Relaxed structures from a DFT study of the aqueous cleavage of the Si-O bond of Si(OH)F2-OSiH3 (a cluster model of SiO2) by HO2⁻ (keeping its O-O bond); 3 further explicit waters

They can include metastable forms and fragments. Learned potentials proposed many of the starting structures.

The reactants' complex (2 F, 11 H, 7 O and 2 Si atoms, charge -1, singlet), relaxed in B3LYP-D4 in a continuum of water:
22
pbc="F F F"
O -0.361 -0.801 1.004
Si -1.325 -1.444 -0.051
F -2.793 -1.743 0.555
F -0.844 -2.917 -0.512
O -1.591 -0.616 -1.413
Si -1.146 0.482 -2.557
O 2.184 -0.699 -0.884
O 2.214 -0.971 0.535
O -0.582 -1.219 3.659
O -0.119 1.862 1.093
O 1.933 1.98 -0.688
H 1.235 -0.944 0.769
H 0.144 0.084 -3.167
H -2.205 0.5 -3.592
H -1.02 1.824 -1.946
H 1.607 2.418 -1.488
H 2.116 0.296 -0.905
H -0.498 -1.091 2.677
H -0.24 0.872 1.107
H 0.144 2.099 1.995
H -0.031 -1.991 3.853
H 1.178 2.021 -0.043

The products' complex (2 F, 11 H, 7 O and 2 Si atoms, charge -1, singlet), relaxed in B3LYP-D4 in a continuum of water:
22
pbc="F F F"
O -1.337 1.452 0.955
Si -1.29 -0.11 0.324
F -0.351 -0.649 1.644
F -2.139 0.438 -1.027
O 1.973 -2.254 0.276
Si 1.866 -2.851 1.811
O 0.082 -0.592 -0.602
O 0.045 -0.576 -2.039
O -0.494 3.444 -0.71
O -2.465 -1.231 0.715
O 0.886 1.919 -2.498
H -0.887 1.542 1.808
H 2.94 -3.87 1.918
H 0.559 -3.505 2.072
H 2.101 -1.812 2.845
H -1.268 3.862 -1.116
H 1.268 -1.623 -0.028
H -0.862 2.762 -0.094
H 0.402 2.506 -1.861
H -3.227 -1.217 0.119
H 1.823 2.018 -2.271
H 0.374 0.348 -2.242

An intermediate (2 F, 11 H, 7 O and 2 Si atoms, charge -1, singlet), relaxed in B3LYP-D4 in a continuum of water:
22
pbc="F F F"
O 2.06 1.555 -2.219
Si 0.799 0.722 -1.508
F 0.17 0.368 -3.035
F 1.518 1.097 0.098
O -0.586 1.531 -1.06
Si -1.131 2.236 0.32
O 1.324 -1.614 1.57
O 1.63 -0.399 2.286
O -1.615 -2.03 -0.971
O 0.883 -0.912 -1.154
O -1.334 -1.808 1.744
H 2.686 1.924 -1.579
H -2.508 2.718 0.045
H -0.295 3.396 0.718
H -1.187 1.269 1.445
H -1.623 -2.942 -1.299
H 0.333 -1.703 1.699
H 1.178 -1.139 -0.248
H -1.678 -0.932 1.977
H -1.531 -1.908 0.777
H -0.706 -1.693 -1.16
H 1.614 0.267 1.556

An intermediate (2 F, 11 H, 7 O and 2 Si atoms, charge -1, singlet), relaxed in B3LYP-D4 in a continuum of water:
22
pbc="F F F"
O 1.352 -2.251 -1.952
Si 0.517 -1.227 -0.933
F -0.204 -0.488 -2.252
F 1.185 -2.003 0.459
O 1.2 0.234 -0.457
Si 2.226 0.611 0.786
O -0.982 -1.677 -0.21
O -2.22 -1.398 -0.898
O -1.472 -0.39 2.223
O -2.548 1.097 0.078
O -0.433 2.39 -1.174
H 1.908 -2.893 -1.488
H 2.525 2.057 0.645
H 1.593 0.383 2.107
H 3.49 -0.156 0.697
H -2.407 -0.457 -0.617
H -1.214 -0.96 1.465
H -0.633 -0.105 2.615
H -2.185 0.808 0.942
H -1.827 1.628 -0.338
H 0.204 1.657 -1.02
H -0.075 3.142 -0.678

An intermediate (2 F, 11 H, 7 O and 2 Si atoms, charge -1, singlet), relaxed in B3LYP-D4 in a continuum of water:
22
pbc="F F F"
O -0.489 -2.274 0.298
Si -0.619 -0.809 -0.643
F -0.873 0.755 -1.232
F -1.934 -1.385 -1.54
O 0.504 -1.267 -1.865
Si 2.086 -0.914 -2.042
O 0.665 -0.002 0.381
O 1.145 -0.755 1.525
O -1.889 2.087 1.785
O -1.941 -0.313 0.723
O 0.71 2.524 1.182
H -0.134 -3.004 -0.227
H 2.349 0.546 -2.143
H 2.541 -1.539 -3.314
H 2.932 -1.466 -0.951
H -1.907 0.615 1.122
H -0.967 2.394 1.578
H 0.858 3.092 0.411
H 0.738 1.589 0.828
H -1.984 -0.944 1.459
H -2.476 2.688 1.301
H 0.683 -1.619 1.363

An intermediate (2 F, 11 H, 7 O and 2 Si atoms, charge -1, singlet), relaxed in B3LYP-D4 in a continuum of water:
22
pbc="F F F"
O -0.58 -2.099 -0.024
Si 0.822 -1.224 0.434
F 1.957 -2.425 0.054
F 0.673 -1.781 2.025
O -0.393 0.265 0.964
Si 0.16 1.693 1.661
O 0.829 -0.545 -1.248
O 2.041 0.153 -1.646
O -2.723 0.415 -0.183
O 2.038 -0.049 0.883
O -1.237 0.691 -2.411
H -0.695 -2.164 -0.982
H 0.851 1.43 2.937
H 0.98 2.502 0.736
H -1.087 2.45 1.948
H -1.329 0.259 0.574
H 2.693 -0.382 1.51
H -0.447 0.233 -2.009
H -1.457 0.175 -3.2
H -2.326 0.491 -1.092
H -3.198 -0.43 -0.179
H 2.427 0.34 -0.753
